Relaxed surfaces of MnFe6Co2 (C2/m)

Miller indices refer to the conventional cell with roughly a = 11.8 Å, b = 4.0 Å, c = 4.7 Å, beta = 111.6°. A slab's termination, or an adsorbate's site, needn't be the most stable one. Unless it was free, the lattice is the bulk crystal's, which may come from another functional.

A (010) slab (12 Co, 36 Fe and 6 Mn atoms, net moment 142.7 μB), relaxed in r2SCAN:
54
Lattice="4.7738 0 0 0.1871 11.0196 0 0 0 24.3427" pbc="T T F"
Mn 0 0 6.948
Fe 4.2 2.512 7.139
Fe 3.825 4.893 7.117
Fe 1.136 6.127 7.117
Fe 0.761 8.508 7.139
Co 2.199 1.214 7.234
Fe 1.665 3.644 7.234
Fe 3.295 7.375 7.234
Co 2.762 9.806 7.234
Fe 3.441 0.65 9.118
Fe 0.828 1.826 9.141
Mn 2.48 5.51 9.15
Fe 4.133 9.194 9.141
Fe 1.52 10.37 9.118
Fe 3.017 3.061 9.169
Co 0.315 4.283 9.152
Co 4.646 6.737 9.152
Fe 1.944 7.959 9.169
Mn 0 0 11.156
Co 2.167 1.234 11.155
Fe 4.252 2.451 11.166
Fe 1.652 3.686 11.178
Fe 3.845 4.851 11.174
Fe 1.115 6.169 11.174
Fe 3.309 7.333 11.178
Fe 0.709 8.569 11.166
Co 2.794 9.786 11.155
Fe 3.409 0.659 13.169
Fe 0.828 1.824 13.165
Fe 3.002 3.059 13.176
Co 0.314 4.276 13.188
Mn 2.48 5.51 13.187
Co 4.647 6.744 13.188
Fe 1.959 7.96 13.176
Fe 4.133 9.196 13.165
Fe 1.552 10.36 13.169
Mn 0 0 15.193
Co 2.165 1.227 15.19
Fe 4.237 2.449 15.174
Fe 1.652 3.684 15.202
Fe 3.814 4.86 15.224
Fe 1.147 6.16 15.224
Fe 3.309 7.335 15.202
Fe 0.724 8.57 15.174
Co 2.795 9.793 15.19
Fe 0.815 1.866 17.109
Co 0.281 4.296 17.108
Co 4.68 6.724 17.108
Fe 4.146 9.154 17.109
Fe 3.43 0.617 17.225
Fe 3.054 2.998 17.204
Fe 1.907 8.022 17.204
Fe 1.531 10.402 17.225
Mn 2.48 5.51 17.395

A (401) slab (12 Co, 36 Fe and 6 Mn atoms, net moment 142.5 μB), relaxed in r2SCAN:
54
Lattice="4.0251 0 0 2.0125 13.06 0 0 0 24.3961" pbc="T T F"
Mn 4.025 4.326 7.049
Fe 2.013 5.982 7.109
Fe 2.013 11.565 7.111
Fe 2.013 2.643 7.191
Fe 4.025 10.203 7.168
Fe 4.025 13.003 7.248
Co 4.025 1.317 7.299
Co 4.025 7.25 7.288
Fe 2.013 8.661 7.256
Fe 4.025 2.822 9.124
Fe 2.013 4.303 9.091
Fe 2.013 1.415 9.214
Co 4.025 5.743 9.157
Fe 2.013 7.144 9.2
Mn 4.025 8.686 9.206
Fe 2.013 10.191 9.159
Co 4.025 11.536 9.178
Fe 2.013 12.98 9.227
Fe 4.025 1.44 11.183
Co 2.013 2.816 11.155
Fe 4.025 4.265 11.176
Fe 2.013 5.744 11.166
Fe 4.025 7.129 11.162
Fe 2.013 8.637 11.195
Co 4.025 10.104 11.242
Fe 2.013 11.464 11.239
Mn 4.025 12.979 11.225
Co 2.013 1.361 13.241
Fe 4.025 2.737 13.213
Mn 2.013 4.258 13.171
Fe 4.025 5.773 13.157
Co 2.013 7.133 13.154
Fe 4.025 8.6 13.201
Fe 2.013 10.108 13.234
Fe 4.025 11.493 13.23
Fe 2.013 12.972 13.22
Fe 2.013 2.762 15.182
Fe 4.025 4.257 15.169
Co 2.013 5.701 15.218
Fe 4.025 7.046 15.238
Mn 2.013 8.551 15.19
Fe 4.025 10.093 15.196
Co 2.013 11.494 15.24
Fe 4.025 1.355 15.272
Fe 4.025 12.934 15.305
Co 4.025 2.86 17.097
Fe 2.013 4.234 17.149
Fe 4.025 8.576 17.14
Co 2.013 9.987 17.108
Fe 2.013 1.534 17.205
Fe 2.013 7.034 17.228
Fe 4.025 5.671 17.285
Fe 4.025 11.255 17.288
Mn 2.013 12.911 17.347

A (51-1) slab (12 Co, 36 Fe and 6 Mn atoms, net moment 142.2 μB), relaxed in r2SCAN:
54
Lattice="6.2442 0 0 -1.9956 8.3055 0 0 0 24.5965" pbc="T T F"
Mn 3.233 3.688 6.97
Fe 0.835 4.657 7.105
Fe 6.203 0.06 7.198
Fe 0.222 7.372 7.15
Fe 3.857 0.935 7.264
Co 1.59 1.797 7.346
Fe -0.622 2.7 7.27
Fe 2.568 6.452 7.281
Co 4.889 5.594 7.353
Fe 5.855 1.366 9.232
Fe 3.608 2.349 9.219
Fe 1.274 3.251 9.223
Co 5.215 4.128 9.236
Fe 2.961 5.05 9.249
Mn 0.617 5.996 9.236
Fe 4.512 6.943 9.206
Co 2.261 7.861 9.249
Fe 1.94 0.438 9.268
Fe 3.902 0.929 11.224
Fe 3.248 3.673 11.246
Mn 0.003 0 11.292
Co 1.66 1.865 11.275
Fe 5.577 2.76 11.294
Fe 1.01 4.628 11.289
Fe -1.325 5.538 11.276
Co 2.602 6.433 11.281
Fe 0.35 7.368 11.343
Co 1.99 0.438 13.322
Mn 3.647 2.303 13.305
Fe 1.304 3.24 13.253
Co -0.948 4.175 13.316
Fe 2.979 5.07 13.321
Fe 0.644 5.98 13.307
Fe 2.321 7.849 13.302
Fe -0.253 1.374 13.372
Fe -1.594 6.935 13.351
Fe 1.71 1.865 15.329
Co -0.607 2.747 15.348
Fe -1.307 5.558 15.347
Fe 4.039 0.936 15.364
Fe 3.386 3.665 15.391
Mn 1.037 4.612 15.36
Co 2.683 6.48 15.36
Fe 0.38 7.357 15.374
Fe -1.954 8.259 15.377
Co 3.009 5.014 17.244
Co 2.06 0.506 17.251
Fe -0.208 1.368 17.332
Fe -0.914 4.156 17.315
Fe 2.276 7.908 17.326
Fe 3.691 2.243 17.399
Fe 1.432 3.236 17.446
Fe 0.819 5.951 17.491
Mn -1.58 6.92 17.626

A (11-2) slab (12 Co, 36 Fe and 6 Mn atoms, net moment 142.2 μB), relaxed in r2SCAN:
54
Lattice="6.2982 0 0 -1.9877 8.3074 0 0 0 24.4708" pbc="T T F"
Mn 4.305 8.245 7.031
Fe 1.698 1.877 7.115
Fe 0.382 7.362 7.116
Fe 3.906 0.911 7.245
Fe 2.573 6.369 7.181
Fe 5.578 2.844 7.253
Co 3.254 3.7 7.305
Co 0.967 4.611 7.287
Fe 4.977 5.487 7.253
Fe 1.921 0.465 9.172
Fe 5.857 1.359 9.181
Fe 3.605 2.307 9.194
Mn 1.268 3.207 9.217
Fe 2.974 5.085 9.188
Fe 0.618 6.012 9.207
Co 4.588 6.916 9.196
Co 2.271 7.844 9.163
Fe 5.229 4.14 9.26
Fe 6.273 0.007 11.172
Fe 3.908 0.911 11.227
Co 1.58 1.826 11.244
Co 5.55 2.774 11.209
Fe 3.222 3.706 11.243
Fe 4.903 5.577 11.198
Mn 2.564 6.479 11.232
Fe 0.23 7.386 11.248
Fe 0.853 4.623 11.268
Fe 1.89 0.472 13.223
Mn 5.854 1.379 13.239
Fe 1.267 3.235 13.203
Fe 5.197 4.152 13.228
Co 0.541 6.032 13.226
Fe 4.511 6.947 13.244
Fe 3.516 2.281 13.273
Co 2.868 5.084 13.262
Fe 2.145 7.851 13.299
Fe 3.19 3.718 15.211
Co 6.148 0.014 15.308
Co 3.831 0.942 15.275
Fe 1.502 1.846 15.264
Fe 5.445 2.772 15.283
Mn 0.853 4.651 15.254
Fe 4.814 5.551 15.277
Fe 2.562 6.499 15.29
Fe 0.199 7.393 15.299
Fe 3.442 2.371 17.218
Co 1.153 3.247 17.184
Co 5.164 4.158 17.166
Fe 2.841 5.014 17.218
Fe 4.513 6.947 17.225
Fe 5.846 1.489 17.29
Fe 1.738 0.496 17.355
Fe 0.422 5.981 17.356
Mn 2.126 7.921 17.44

A (100) slab (4 Co, 12 Fe and 2 Mn atoms, net moment 48.3 μB), relaxed in r2SCAN with the first 8 atoms held:
18
Lattice="4.0251 0 0 0 4.7738 0 0 0 24.6441" pbc="T T F"
Fe 2.013 3.009 10.201
Fe 0 1.655 10.824
Co 2.013 0.315 11.411
Fe 0 3.848 11.994
Mn 2.013 2.48 12.65
Fe 0 1.113 13.305
Co 2.013 4.646 13.889
Fe 0 3.305 14.475
Mn 0 0.167 7.084
Fe 2.013 3.232 7.812
Co 0 2.167 8.49
Fe 2.013 0.81 8.871
Fe 0 4.272 9.54
Fe 2.013 1.953 15.102
Fe 0 0.721 15.857
Fe 2.013 4.116 16.273
Co 0 2.911 16.802
Fe 2.013 1.639 17.394

A (20-1) slab (6 Co, 18 Fe and 3 Mn atoms, net moment 72.2 μB), relaxed in r2SCAN with the first 9 atoms held:
27
Lattice="4.0251 0 0 2.0125 6.0424 0 0 0 25.8761" pbc="T T F"
Fe 4.025 0.056 11.514
Co 2.013 2.064 11.493
Fe 4.025 4.119 11.543
Fe 2.013 0.107 12.893
Fe 4.025 2.087 12.864
Co 2.013 4.142 12.914
Fe 4.025 0.12 14.383
Mn 2.013 2.123 14.38
Fe 4.025 4.126 14.377
Fe 2.013 0.076 7.213
Fe 4.025 2.119 7.159
Co 2.013 3.963 7.279
Co 4.025 0.079 8.534
Fe 2.013 2.046 8.538
Fe 4.025 4.068 8.511
Fe 2.013 0.046 10.04
Fe 4.025 2.07 10.044
Mn 2.013 4.083 10.033
Co 2.013 0.108 15.835
Fe 4.025 2.149 15.882
Fe 2.013 4.142 15.858
Fe 4.025 0.112 17.261
Co 2.013 2.14 17.273
Fe 4.025 4.193 17.266
Fe 4.025 2.18 18.598
Fe 2.013 4.14 18.63
Mn 2.013 0.168 18.896

A (001) slab (6 Co, 18 Fe and 3 Mn atoms, net moment 71.4 μB), relaxed in r2SCAN with the first 9 atoms held:
27
Lattice="4.0251 0 0 2.0125 5.968 0 0 0 26.9437" pbc="T T F"
Fe 2.013 2.965 11.547
Fe 2.013 0.466 12
Co 4.025 3.981 12.468
Co 4.025 1.522 13.012
Fe 2.013 5.037 13.481
Fe 2.013 2.538 13.933
Fe 2.013 0.164 14.491
Mn 4.025 3.669 14.944
Fe 4.025 1.205 15.396
Fe 2.013 1.199 7.271
Fe 4.025 4.497 7.7
Co 4.025 2.121 8.192
Co 2.013 5.679 8.557
Fe 2.013 3.229 8.991
Fe 2.013 0.697 9.513
Fe 4.025 4.298 10.063
Mn 4.025 1.83 10.566
Fe 2.013 5.336 10.977
Fe 2.013 4.805 15.96
Fe 2.013 2.296 16.386
Co 4.025 5.801 16.897
Co 4.025 3.365 17.401
Fe 4.025 0.871 17.944
Fe 2.013 4.321 18.352
Fe 2.013 1.998 18.765
Mn 4.025 5.568 19.415
Fe 4.025 2.934 19.676

A (11-1) slab (8 Co, 24 Fe and 4 Mn atoms, net moment 95.9 μB), relaxed in r2SCAN with the first 14 atoms held:
36
Lattice="6.2442 0 0 -3.0506 5.5102 0 0 0 26.2206" pbc="T T F"
Fe -1.329 3.73 10.876
Co 5.305 1.288 11.232
Co 2.593 4.323 11.544
Fe 2.983 1.882 11.9
Fe 0.347 4.915 12.277
Fe 0.651 2.512 12.559
Mn 1.055 0.067 12.926
Fe -1.591 3.133 13.294
Fe 4.956 0.73 13.576
Fe 2.321 3.763 13.953
Co 2.71 1.322 14.309
Co -0.002 4.357 14.621
Fe 0.388 1.915 14.977
Fe -2.247 4.948 15.354
Fe 3.683 3.025 7.289
Fe 3.955 0.524 7.434
Fe 1.191 3.519 7.853
Co 1.715 1.158 8.234
Co -0.972 4.281 8.527
Fe -0.655 1.848 8.784
Fe 2.961 4.894 8.981
Fe 3.268 2.481 9.482
Mn 3.702 0.02 9.857
Fe 1.006 3.072 10.216
Fe 1.302 0.676 10.489
Fe 4.298 2.562 15.655
Mn 4.678 0.109 15.994
Fe 2.017 3.157 16.357
Fe 2.359 0.764 16.748
Fe -0.285 3.793 17.156
Co 0.087 1.329 17.38
Co 3.563 4.418 17.607
Fe 4.059 2.05 18.006
Fe 1.456 5.124 18.461
Fe 1.644 2.666 18.608
Mn -1.115 5.473 19.143

A (111) slab (8 Co, 24 Fe and 4 Mn atoms, net moment 97.1 μB), relaxed in r2SCAN:
36
Lattice="6.2442 0 0 -0.456 6.2817 0 0 0 24.1594" pbc="T T F"
Fe 3.707 2.287 7.213
Fe 5.729 4.439 7.187
Co 1.675 0.37 7.289
Mn 3.222 4.824 7.758
Fe 5.618 0.557 8.033
Fe 1.305 2.659 8.037
Fe 3.27 0.787 8.938
Co 5.218 2.886 8.903
Fe 0.911 5.037 8.921
Fe 2.946 3.097 9.773
Co 4.837 5.213 9.809
Fe 0.995 1.01 9.864
Mn 0.609 3.324 10.74
Fe 4.916 1.236 10.763
Fe 2.544 5.394 10.752
Co 2.598 1.437 11.606
Fe 4.495 3.587 11.598
Fe 0.191 5.638 11.596
Fe 0.352 1.587 12.562
Co 2.25 3.736 12.554
Fe 4.2 5.818 12.563
Mn 4.238 1.85 13.42
Fe -0.068 3.938 13.396
Fe 1.848 6.061 13.407
Fe 3.853 4.163 14.295
Fe 1.902 2.077 14.387
Co -0.446 6.242 14.35
Fe 3.936 0.137 15.238
Fe 1.577 4.387 15.222
Co 5.874 2.288 15.257
Fe 3.543 2.515 16.122
Fe 5.474 4.617 16.127
Mn 1.626 0.35 16.402
Fe 1.141 2.887 16.946
Co 3.173 4.804 16.87
Fe 5.362 0.735 16.972

A (201) slab (16 Co, 48 Fe and 8 Mn atoms, net moment 190.5 μB), relaxed in r2SCAN:
72
Lattice="4.0251 0 0 0 17.9223 0 0 0 26.0207" pbc="T T F"
Mn 0 17.817 7.14
Fe 2.013 1.603 7.495
Fe 0 10.435 7.593
Co 0 2.81 7.915
Co 2.013 11.758 7.921
Fe 2.013 4.199 8.213
Fe 0 13.12 8.196
Fe 2.013 14.699 8.382
Fe 0 5.733 8.46
Fe 2.013 7.094 8.686
Fe 0 15.952 8.816
Fe 2.013 17.403 8.998
Fe 0 8.451 9.204
Co 0 0.909 9.404
Co 2.013 9.836 9.384
Fe 2.013 2.277 9.767
Fe 0 11.212 9.772
Mn 0 3.791 10.108
Mn 2.013 12.737 10.073
Fe 2.013 5.275 10.391
Fe 0 14.195 10.407
Co 0 6.585 10.713
Co 2.013 15.534 10.682
Fe 2.013 7.99 11.073
Fe 0 16.954 11.055
Fe 2.013 0.469 11.368
Fe 0 9.443 11.42
Fe 0 1.825 11.664
Fe 2.013 10.8 11.676
Fe 2.013 3.297 12.038
Fe 0 12.251 12.044
Co 0 4.717 12.41
Co 2.013 13.672 12.377
Fe 2.013 6.049 12.702
Fe 0 15.006 12.688
Mn 0 7.53 13.034
Mn 2.013 16.49 12.987
Fe 0 0.049 13.319
Fe 2.013 9.014 13.333
Co 2.013 1.381 13.611
Co 0 10.349 13.644
Fe 0 2.801 13.983
Fe 2.013 11.77 13.977
Fe 0 13.221 14.345
Fe 2.013 4.273 14.356
Fe 2.013 14.577 14.6
Fe 0 5.629 14.653
Fe 0 16.031 14.948
Fe 2.013 7.067 14.966
Co 0 8.486 15.339
Co 2.013 17.436 15.308
Fe 0 0.823 15.63
Fe 2.013 9.825 15.614
Mn 2.013 2.307 15.912
Mn 0 11.283 15.947
Fe 2.013 12.808 16.249
Fe 0 3.821 16.253
Co 2.013 5.189 16.617
Co 0 14.185 16.636
Fe 2.013 15.57 16.816
Fe 0 6.618 17.023
Fe 2.013 8.069 17.205
Fe 0 16.927 17.334
Fe 2.013 0.365 17.56
Fe 0 9.321 17.639
Fe 0 1.899 17.808
Fe 2.013 10.9 17.825
Co 2.013 3.288 18.105
Co 0 12.263 18.1
Fe 2.013 13.585 18.428
Fe 0 4.495 18.525
Mn 2.013 6.203 18.881

A (421) slab (16 Co, 48 Fe and 8 Mn atoms, net moment 193.3 μB), relaxed in r2SCAN:
72
Lattice="8.5419 0 0 2.9244 8.7063 0 0 0 24.2778" pbc="T T F"
Mn 7.129 4.388 6.962
Fe 1.306 1.533 7.123
Fe 9.941 7.303 7.098
Fe 4.313 1.534 7.184
Fe 1.464 4.321 7.241
Fe 4.196 7.124 7.18
Co 7.196 1.294 7.256
Fe 4.242 4.333 7.278
Co 7.356 7.268 7.26
Co 2.858 2.838 8.536
Fe 5.769 2.836 8.522
Fe 8.525 2.838 8.543
Co 5.711 5.779 8.538
Fe 8.606 5.811 8.543
Mn 5.733 8.675 8.544
Fe 2.848 5.826 8.564
Fe 2.933 8.668 8.594
Fe 8.603 8.692 8.614
Co 1.409 1.425 10.026
Fe 4.292 1.479 9.983
Fe 7.129 1.453 10.041
Mn 1.454 4.309 10.006
Fe 4.307 4.306 10.015
Fe 7.151 4.324 9.994
Fe 7.164 7.144 10.014
Fe 4.343 7.163 9.991
Co 10.03 7.203 10.014
Fe 2.852 2.787 11.434
Co 5.729 2.84 11.406
Fe 8.569 2.82 11.414
Fe 2.906 5.815 11.408
Fe 5.737 5.786 11.429
Co 8.568 5.766 11.437
Fe 2.914 8.646 11.444
Fe 5.775 8.658 11.413
Mn 8.609 8.654 11.434
Fe 7.142 1.453 12.844
Fe 1.463 4.3 12.834
Mn 4.31 4.292 12.844
Co 4.35 7.18 12.841
Fe 7.181 7.16 12.849
Fe 1.425 1.419 12.864
Co 4.265 1.4 12.871
Fe 7.143 4.288 12.865
Fe 10.013 7.131 12.87
Fe 2.865 2.787 14.237
Fe 5.702 2.761 14.295
Co 8.585 2.815 14.252
Co 2.888 5.743 14.264
Fe 5.754 5.802 14.264
Fe 8.575 5.783 14.287
Mn 2.922 8.637 14.272
Fe 5.768 8.622 14.284
Fe 8.612 8.641 14.262
Fe 1.469 1.402 15.735
Co 7.136 1.402 15.742
Fe 1.443 4.278 15.684
Fe 4.315 4.254 15.664
Mn 7.185 4.272 15.734
Fe 4.313 7.135 15.735
Fe 10.07 7.12 15.713
Co 7.207 7.167 15.74
Fe 4.225 1.404 15.755
Co 2.798 2.946 17.022
Co 5.563 5.678 17.018
Fe 2.913 8.625 17.036
Fe 8.676 8.613 17
Fe 5.681 2.705 17.094
Fe 8.723 5.823 17.098
Fe 8.688 2.707 17.155
Fe 2.978 5.643 17.18
Mn 5.79 8.558 17.316

A (310) slab (8 Co, 24 Fe and 4 Mn atoms, net moment 97.2 μB), relaxed in r2SCAN:
36
Lattice="4.7738 0 0 -2.2934 8.1738 0 0 0 24.2505" pbc="T T F"
Fe 0.927 1.31 7.241
Fe 1.801 3.983 7.2
Co 2.661 6.557 7.35
Mn 0.244 7.489 7.829
Fe 3.224 2.04 8.049
Fe -0.714 4.716 8.074
Co 4.612 0.138 8.966
Fe 0.669 2.834 8.958
Fe 1.485 5.517 8.971
Fe 1.957 0.905 9.82
Fe -1.154 6.41 9.849
Co 2.787 3.637 9.864
Fe 4.127 1.741 10.796
Mn 0.167 4.463 10.804
Fe 1.006 7.186 10.775
Fe 1.559 2.52 11.62
Fe -1.57 7.997 11.646
Co 2.348 5.3 11.678
Co 2.8 0.637 12.572
Fe 3.589 3.416 12.63
Fe -0.349 6.114 12.604
Mn 0.207 1.474 13.447
Fe 1.021 4.196 13.454
Fe 1.849 6.924 13.476
Co 2.361 2.3 14.386
Fe 3.191 5.032 14.431
Fe -0.765 7.701 14.402
Fe 3.663 0.42 15.28
Fe -0.295 3.103 15.292
Co 0.536 5.799 15.284
Fe 1.088 1.221 16.177
Fe 1.924 3.897 16.201
Mn 2.61 6.622 16.421
Co 0.193 7.554 16.9
Fe -0.553 4.627 17.009
Fe 3.347 1.954 17.051

A (31-1) slab (8 Co, 24 Fe and 4 Mn atoms, net moment 96.2 μB), relaxed in r2SCAN:
36
Lattice="6.2442 0 0 0.599 6.3405 0 0 0 24.6348" pbc="T T F"
Fe 6.347 1.373 7.263
Fe 3.794 2.03 7.542
Co 1.622 3.03 7.91
Fe 5.583 3.784 8.007
Mn 3.259 4.958 8.059
Fe 0.857 5.628 8.603
Co 4.342 0.218 8.984
Fe 1.968 1.013 9.167
Fe 5.885 1.951 9.493
Fe 3.62 2.882 9.771
Fe 1.279 3.723 10.117
Co 5.214 4.558 10.37
Fe 2.968 5.432 10.674
Mn 0.625 6.33 10.999
Fe 3.916 0.899 11.241
Co 1.664 1.76 11.592
Fe 5.583 2.617 11.891
Fe 3.241 3.489 12.124
Fe 1.007 4.374 12.511
Fe 4.91 5.247 12.744
Co 2.585 6.103 13.043
Fe 5.978 0.624 13.394
Mn 3.624 1.533 13.636
Fe 1.281 2.431 13.961
Co 5.279 3.305 14.265
Fe 2.969 4.141 14.518
Fe 0.629 4.982 14.864
Fe 4.608 5.912 15.142
Fe 1.682 0.51 15.468
Co 5.552 1.305 15.651
Fe 3.392 2.235 16.032
Mn 0.989 2.906 16.576
Fe 4.909 4.08 16.628
Co 2.626 4.834 16.725
Fe 6.699 5.833 17.092
Fe 3.547 0.149 17.372

A (311) slab (10 Co, 30 Fe and 5 Mn atoms, net moment 121.6 μB), relaxed in r2SCAN with the first 17 atoms held:
45
Lattice="6.2442 0 0 2.1386 8.2156 0 0 0 24.3507" pbc="T T F"
Mn 6.387 7.301 10.341
Co 2.137 5.223 10.549
Fe 4.197 3.123 10.817
Fe 6.177 1.056 11.019
Fe 4.044 7.253 11.267
Fe 6.136 5.066 11.478
Fe 1.865 3.047 11.726
Fe 3.844 0.98 11.928
Co 8.043 7.097 12.196
Mn 3.793 5.018 12.404
Co 5.787 2.94 12.613
Fe 1.602 0.841 12.88
Fe 5.721 6.989 13.083
Fe 1.45 4.971 13.331
Fe 3.541 2.783 13.541
Fe 5.514 0.765 13.789
Fe 3.388 6.913 13.992
Fe 1.018 3.724 7.2
Fe 3.128 1.569 7.386
Fe 7.01 7.631 7.712
Fe 2.925 5.572 7.82
Mn 0.626 1.32 8.069
Co 4.927 3.452 8.124
Co 4.74 7.581 8.528
Fe 6.784 5.434 8.712
Fe 2.554 3.343 8.954
Fe 4.549 1.332 9.193
Fe 2.471 7.349 9.392
Fe 4.463 5.33 9.663
Fe 6.464 3.244 9.825
Co 2.238 1.172 10.105
Co 5.454 4.808 14.261
Mn 1.185 2.73 14.482
Co 3.215 0.632 14.716
Fe 7.397 6.803 14.97
Fe 3.105 4.689 15.143
Fe 5.106 2.654 15.421
Fe 0.964 0.458 15.686
Fe 5.053 6.639 15.825
Fe 7.012 4.689 16.134
Co 2.803 2.493 16.202
Co 2.765 6.49 16.634
Mn 4.773 0.42 16.717
Fe 4.644 4.388 16.963
Fe 6.746 2.453 17.089

A (110) slab (6 Co, 18 Fe and 3 Mn atoms, net moment 72 μB), relaxed in r2SCAN:
27
Lattice="4.7738 0 0 -2.2934 5.8659 0 0 0 25.1725" pbc="T T F"
Fe 0.834 5.709 7.209
Fe 0.765 1.053 7.675
Fe 3.03 2.106 7.94
Co 0.295 3.352 8.423
Mn 2.519 4.503 8.67
Co -0.153 5.654 9.279
Fe 4.244 0.916 9.662
Fe 1.648 2.102 10.068
Fe -0.949 3.199 10.448
Fe 1.136 4.416 10.914
Fe -1.473 5.507 11.344
Fe 3.002 0.802 11.749
Co 0.315 1.949 12.163
Mn 2.48 3.104 12.586
Co -0.127 4.259 13.01
Fe 1.959 5.405 13.423
Fe 1.66 0.7 13.829
Fe 3.825 1.792 14.259
Fe 1.136 3.008 14.725
Fe -1.461 4.106 15.105
Fe 0.717 5.292 15.51
Co 0.34 0.554 15.893
Mn 2.442 1.704 16.502
Co -0.108 2.856 16.75
Fe 1.931 4.102 17.233
Fe -0.578 5.155 17.498
Fe 4.127 0.499 17.963

A (40-1) slab (8 Co, 24 Fe and 4 Mn atoms, net moment 96 μB), relaxed in r2SCAN with the first 14 atoms held:
36
Lattice="4.0251 0 0 2.0125 9.1094 0 0 0 25.4349" pbc="T T F"
Fe 4.025 7.348 10.611
Fe 4.025 4.862 10.948
Co 4.025 2.474 11.243
Mn 0 0 11.566
Co 2.013 6.635 11.888
Fe 2.013 4.248 12.183
Fe 2.013 1.761 12.52
Fe 4.025 8.417 12.915
Fe 4.025 6.001 13.104
Fe 4.025 3.547 13.498
Fe 4.025 1.06 13.835
Co 2.013 7.782 14.13
Mn 2.013 5.308 14.453
Co 2.013 2.834 14.776
Fe 2.013 4.671 7.338
Fe 2.013 7.071 7.255
Fe 2.013 2.157 7.835
Fe 4.025 8.727 8.088
Co 4.025 6.288 8.358
Mn 4.025 3.785 8.623
Co 4.025 1.325 8.993
Fe 2.013 8.053 9.308
Fe 2.013 5.571 9.647
Fe 2.013 3.115 10.018
Fe 2.013 0.682 10.217
Fe 2.013 0.462 15.121
Fe 4.025 7.06 15.395
Fe 4.025 4.627 15.792
Fe 4.025 2.197 16.005
Fe 2.013 8.862 16.398
Fe 2.013 6.408 16.75
Co 2.013 3.997 17.007
Mn 2.013 1.484 17.51
Co 4.025 8.033 17.467
Fe 4.025 5.682 17.937
Fe 4.025 3.274 18.107

A (10-1) slab (10 Co, 30 Fe and 5 Mn atoms, net moment 119 μB), relaxed in r2SCAN:
45
Lattice="4.0251 0 0 0 11.0212 0 0 0 25.8419" pbc="T T F"
Fe 0 6.084 7.255
Fe 2.013 1.941 7.495
Fe 0 8.433 7.621
Mn 0 11.006 8.024
Co 2.013 4.28 8.067
Co 2.013 6.767 8.406
Fe 0 2.482 8.713
Fe 2.013 9.2 8.909
Fe 0 4.862 9.212
Fe 2.013 0.655 9.498
Fe 0 7.33 9.751
Fe 2.013 3.03 10.018
Co 0 9.778 10.242
Mn 2.013 5.481 10.567
Co 0 1.195 10.791
Fe 2.013 7.931 11.082
Fe 0 3.619 11.373
Fe 2.013 10.314 11.526
Fe 0 6.108 11.915
Fe 2.013 1.742 12.144
Fe 0 8.516 12.324
Co 2.013 4.186 12.689
Mn 0 10.94 12.921
Co 2.013 6.673 13.153
Fe 0 2.343 13.518
Fe 2.013 9.117 13.698
Fe 0 4.752 13.927
Fe 2.013 0.545 14.316
Fe 0 7.24 14.469
Fe 2.013 2.929 14.76
Co 0 9.664 15.051
Mn 2.013 5.378 15.275
Co 0 1.081 15.6
Fe 2.013 7.829 15.824
Fe 0 3.529 16.091
Fe 2.013 10.204 16.344
Fe 0 5.998 16.63
Fe 2.013 1.659 16.933
Fe 0 8.377 17.129
Co 2.013 4.092 17.436
Co 2.013 6.579 17.775
Mn 0 10.874 17.818
Fe 0 2.426 18.221
Fe 2.013 8.919 18.347
Fe 0 4.775 18.587

A (53-1) slab (18 Co, 54 Fe and 9 Mn atoms, net moment 218 μB), relaxed in r2SCAN:
81
Lattice="6.3687 0 0 2.063 14.2394 0 0 0 23.6819" pbc="T T F"
Mn 2.738 8.44 6.974
Fe 5.878 0.499 7.129
Fe 3.864 1.906 7.247
Fe 6.59 5.368 7.195
Fe 5.355 11.54 7.163
Fe 1.994 3.611 7.286
Fe 3.434 13.119 7.292
Co 4.631 6.751 7.389
Co 7.143 9.964 7.371
Mn 4.476 4.24 8.2
Fe 1.876 1.093 8.286
Co 6.393 2.6 8.318
Co 2.55 5.851 8.313
Fe 7.097 7.418 8.3
Fe 5.142 8.996 8.332
Fe 3.288 10.651 8.25
Fe 7.728 12.136 8.253
Fe 5.872 13.748 8.325
Co 4.441 1.578 9.511
Fe 2.587 3.119 9.504
Fe 7.037 4.722 9.511
Fe 5.204 6.355 9.498
Fe 3.227 7.846 9.464
Fe 1.384 9.503 9.515
Fe 5.835 11.109 9.475
Co 3.971 12.627 9.518
Mn 8.415 14.22 9.491
Fe 0.662 2.136 10.641
Fe 2.534 0.505 10.706
Fe 5.091 3.615 10.669
Fe 3.239 5.254 10.666
Fe 1.327 6.876 10.655
Co 5.833 8.399 10.681
Mn 3.912 9.987 10.66
Co 2.008 11.603 10.661
Fe 6.511 13.126 10.686
Fe 5.105 1.017 11.846
Fe 3.185 2.646 11.834
Co 1.324 4.164 11.846
Mn 5.781 5.761 11.841
Co 3.87 7.359 11.836
Fe 2.009 8.877 11.848
Fe 6.458 10.506 11.836
Fe 4.602 12.138 11.819
Fe 2.655 13.624 11.862
Mn 1.282 1.536 13.022
Co 5.73 3.124 13.001
Fe 3.867 4.647 13.027
Fe 1.955 6.269 13.016
Fe 6.472 7.908 13.013
Fe 4.532 9.387 13.041
Fe 2.66 11.018 12.976
Fe 7.115 12.637 12.996
Co 5.249 14.16 13.021
Fe 5.728 0.414 14.207
Fe 3.81 2.02 14.167
Fe 1.967 3.677 14.218
Fe 6.358 5.167 14.184
Fe 4.526 6.8 14.171
Fe 2.607 8.403 14.178
Co 7.122 9.945 14.171
Mn 5.211 11.543 14.191
Co 3.287 13.136 14.164
Fe 6.421 2.527 15.35
Fe 1.906 0.872 15.432
Fe 4.466 4.104 15.382
Co 2.644 5.672 15.369
Co 5.17 8.923 15.364
Fe 3.318 10.43 15.395
Fe 7.754 12.014 15.357
Fe 5.898 13.627 15.429
Mn 7.087 7.282 15.482
Co 4.42 1.559 16.311
Co 6.932 4.772 16.293
Fe 3.2 7.912 16.396
Fe 7.699 9.617 16.435
Fe 3.823 12.643 16.39
Fe 4.973 6.155 16.487
Fe 8.271 14.222 16.519
Fe 5.685 11.024 16.553
Mn 2.456 3.083 16.708
